Relaxed surfaces of Hf3C2N (P-3m1)

Miller indices refer to the conventional cell with roughly a = 3.3 Å, c = 8.0 Å. A slab's termination, or an adsorbate's site, needn't be the most stable one. Unless it was free, the lattice is the bulk crystal's, which may come from another functional.

A (0001) slab (8 C, 12 Hf and 4 N atoms), relaxed in r2SCAN:
24
Lattice="3.2577 0 0 0 5.6424 0 0 0 30.9593" pbc="T T F"
N 0 5.566 7.833
Hf 1.629 0.817 8.752
Hf 0 3.84 8.872
C 0 1.888 10.148
C 1.629 4.684 10.128
Hf 1.629 2.795 11.446
Hf 0 0.016 11.507
C 1.629 0.935 12.86
C 0 3.762 12.87
Hf 0 1.884 14.109
Hf 1.629 4.699 14.113
N 1.629 2.824 15.483
N 0 5.639 15.476
Hf 0 3.765 16.846
Hf 1.629 0.938 16.85
C 0 1.886 18.099
C 1.629 4.702 18.089
Hf 0 0.026 19.514
Hf 1.629 2.805 19.452
C 1.629 0.934 20.811
C 0 3.779 20.832
Hf 1.629 4.623 22.087
Hf 0 2.004 22.207
N 1.629 2.898 23.126

A (10-13) slab (12 C, 18 Hf and 6 N atoms), relaxed in r2SCAN with the first 14 atoms held:
36
Lattice="3.2577 0 0 1.6288 11.6322 0 0 0 26.2621" pbc="T T F"
Hf 3.258 8.641 11.021
N 1.629 10.264 11.371
Hf 1.629 0.254 11.721
C 3.258 1.796 11.985
Hf 1.629 3.421 12.338
C 3.258 5.047 12.692
Hf 1.629 6.589 12.956
N 3.258 8.211 13.306
Hf 1.629 9.833 13.656
C 3.258 11.375 13.921
Hf 3.258 1.369 14.274
C 1.629 2.994 14.627
Hf 3.258 4.536 14.891
N 1.629 6.158 15.241
N 3.258 3.042 7.712
Hf 1.629 4.305 7.88
C 3.258 6.035 8.172
Hf 1.629 7.494 8.527
C 3.258 9.201 8.848
Hf 1.629 10.674 9.234
N 1.629 0.602 9.498
Hf 3.258 2.255 9.605
C 1.629 3.856 10.053
Hf 3.258 5.453 10.413
C 1.629 7.107 10.724
Hf 3.258 7.804 15.517
C 1.629 9.319 15.871
Hf 3.258 10.968 16.171
C 3.258 0.943 16.607
Hf 1.629 2.579 16.844
N 3.258 4.159 17.116
Hf 1.629 5.764 17.346
C 3.258 7.259 17.776
Hf 1.629 8.855 18.023
C 3.258 10.49 18.483
Hf 3.258 0.307 18.686

A (10-14) slab (14 C, 21 Hf and 7 N atoms), relaxed in r2SCAN:
42
Lattice="3.2577 0 0 0 13.8211 0 0 0 26.8834" pbc="T T F"
Hf 0 1.743 7.58
C 1.629 3.123 7.983
Hf 0 4.684 8.689
N 0 11.671 8.778
Hf 1.629 12.899 9.027
C 1.629 6.191 9.167
C 0 0.832 9.518
Hf 0 7.633 9.817
Hf 1.629 2.298 10.197
N 1.629 9.11 10.276
Hf 0 10.72 10.59
C 0 3.896 10.748
C 1.629 12.255 11.201
Hf 1.629 5.337 11.331
Hf 0 13.797 11.738
N 0 6.926 11.814
C 1.629 1.543 12.34
Hf 1.629 8.507 12.458
Hf 0 3.034 12.856
C 0 9.968 12.908
N 1.629 4.607 13.442
Hf 1.629 11.518 13.442
Hf 0 6.18 14.027
C 0 13.068 13.976
Hf 1.629 0.707 14.425
C 1.629 7.671 14.544
N 0 2.288 15.069
Hf 0 9.239 15.145
Hf 1.629 3.877 15.553
C 1.629 10.78 15.682
C 0 5.319 16.135
Hf 0 12.315 16.293
N 1.629 0.104 16.607
Hf 1.629 6.916 16.687
Hf 0 1.581 17.066
C 0 8.382 17.365
C 1.629 3.023 17.716
Hf 1.629 10.136 17.856
N 0 11.364 18.105
Hf 0 4.53 18.194
C 1.629 6.091 18.901
Hf 0 7.471 19.303

A (10-12) slab with OH added as an adsorbate (16 C, 1 H, 24 Hf, 8 N and 1 O atoms), relaxed in RPBE with the first 24 atoms held:
50
Lattice="6.5749 0 0 0 9.8627 0 0 0 22.0207" pbc="T T F"
C 1.644 4.911 6.218
C 4.931 4.911 6.218
N 1.644 1.625 6.301
N 4.931 1.625 6.301
C 1.644 8.268 6.284
C 4.931 8.268 6.284
Hf 0 3.311 6.372
Hf 3.287 3.311 6.372
Hf 0 6.568 6.354
Hf 3.287 6.568 6.354
Hf 0 9.848 6.419
Hf 3.287 9.848 6.419
N 0 0.001 8.564
N 3.287 0.001 8.564
Hf 1.644 1.696 8.637
Hf 4.931 1.696 8.637
C 0 3.265 8.564
C 3.287 3.265 8.564
Hf 1.644 4.93 8.621
Hf 4.931 4.93 8.621
C 0 6.6 8.585
C 3.287 6.6 8.585
Hf 1.644 8.167 8.617
Hf 4.931 8.167 8.617
Hf 0.026 0.023 10.944
Hf 3.263 0.024 10.943
C 1.644 1.616 10.944
C 4.932 1.612 10.927
Hf 0.001 3.294 10.898
Hf 3.287 3.295 10.898
C 4.931 4.964 10.949
Hf 0.019 6.554 10.908
Hf 3.267 6.554 10.907
N 1.643 8.23 10.881
C 1.644 4.962 10.957
N 4.931 8.227 10.972
Hf 1.643 4.915 13.15
Hf 4.932 4.92 13.142
Hf 4.929 8.241 13.12
Hf 1.645 1.671 13.171
Hf 4.93 1.657 13.167
N 3.298 6.595 13.195
N 6.558 6.59 13.189
C 3.302 9.834 13.231
C 6.566 9.828 13.243
C 0 3.315 13.296
C 3.288 3.315 13.296
Hf 1.642 8.236 13.537
O 1.672 8.019 15.51
H 1.311 8.568 16.215

A (10-12) slab with OH added as an adsorbate (16 C, 1 H, 24 Hf, 8 N and 1 O atoms), relaxed in RPBE with the first 24 atoms held:
50
Lattice="6.5749 0 0 0 9.8627 0 0 0 22.0207" pbc="T T F"
C 1.644 4.911 6.218
C 4.931 4.911 6.218
N 1.644 1.625 6.301
N 4.931 1.625 6.301
C 1.644 8.268 6.284
C 4.931 8.268 6.284
Hf 0 3.311 6.372
Hf 3.287 3.311 6.372
Hf 0 6.568 6.354
Hf 3.287 6.568 6.354
Hf 0 9.848 6.419
Hf 3.287 9.848 6.419
N 0 0.001 8.564
N 3.287 0.001 8.564
Hf 1.644 1.696 8.637
Hf 4.931 1.696 8.637
C 0 3.265 8.564
C 3.287 3.265 8.564
Hf 1.644 4.93 8.621
Hf 4.931 4.93 8.621
C 0 6.6 8.585
C 3.287 6.6 8.585
Hf 1.644 8.167 8.617
Hf 4.931 8.167 8.617
Hf 0.016 0.047 10.931
Hf 3.27 0.045 10.933
C 1.644 1.625 10.949
C 4.931 1.62 10.942
Hf 0.009 3.297 10.906
Hf 3.278 3.298 10.907
C 4.931 4.95 10.928
Hf 0.02 6.529 10.894
Hf 3.271 6.53 10.899
N 4.931 8.243 10.929
C 1.644 4.963 10.984
N 1.645 8.222 10.962
Hf 4.932 4.935 13.114
N 3.419 6.607 13.085
N 6.464 6.609 13.07
Hf 4.933 8.231 13.08
Hf 1.644 1.67 13.188
Hf 4.931 1.667 13.169
C 0.01 3.33 13.317
C 3.276 3.332 13.321
Hf 1.636 4.967 13.272
Hf 1.635 8.194 13.305
C 0.012 9.817 13.25
C 3.274 9.815 13.255
O 1.578 6.761 15.002
H 2.401 6.756 15.521

A (10-12) slab (16 C, 24 Hf and 8 N atoms), relaxed in RPBE with the first 24 atoms held:
48
Lattice="6.5749 0 0 0 9.8627 0 0 0 22.0207" pbc="T T F"
C 1.644 4.911 6.218
C 4.931 4.911 6.218
N 1.644 1.625 6.301
N 4.931 1.625 6.301
C 1.644 8.268 6.284
C 4.931 8.268 6.284
Hf 0 3.311 6.372
Hf 3.287 3.311 6.372
Hf 0 6.568 6.354
Hf 3.287 6.568 6.354
Hf 0 9.848 6.419
Hf 3.287 9.848 6.419
N 0 0.001 8.564
N 3.287 0.001 8.564
Hf 1.644 1.696 8.637
Hf 4.931 1.696 8.637
C 0 3.265 8.564
C 3.287 3.265 8.564
Hf 1.644 4.93 8.621
Hf 4.931 4.93 8.621
C 0 6.6 8.585
C 3.287 6.6 8.585
Hf 1.644 8.167 8.617
Hf 4.931 8.167 8.617
Hf 0.001 0.049 10.904
Hf 3.287 0.049 10.904
C 1.644 1.62 10.935
C 4.931 1.62 10.935
Hf 0 3.289 10.902
Hf 3.288 3.289 10.902
Hf 0.001 6.525 10.885
Hf 3.287 6.525 10.885
C 1.644 4.954 10.957
C 4.931 4.954 10.957
N 1.644 8.218 10.96
N 4.931 8.218 10.959
Hf 1.644 4.907 13.15
Hf 4.932 4.907 13.15
Hf 1.644 8.236 13.105
Hf 4.931 8.235 13.102
Hf 1.643 1.651 13.166
Hf 4.931 1.651 13.166
N 0.002 6.595 13.219
N 3.288 6.595 13.219
C 0 9.814 13.235
C 3.287 9.814 13.235
C 0 3.308 13.302
C 3.288 3.308 13.302
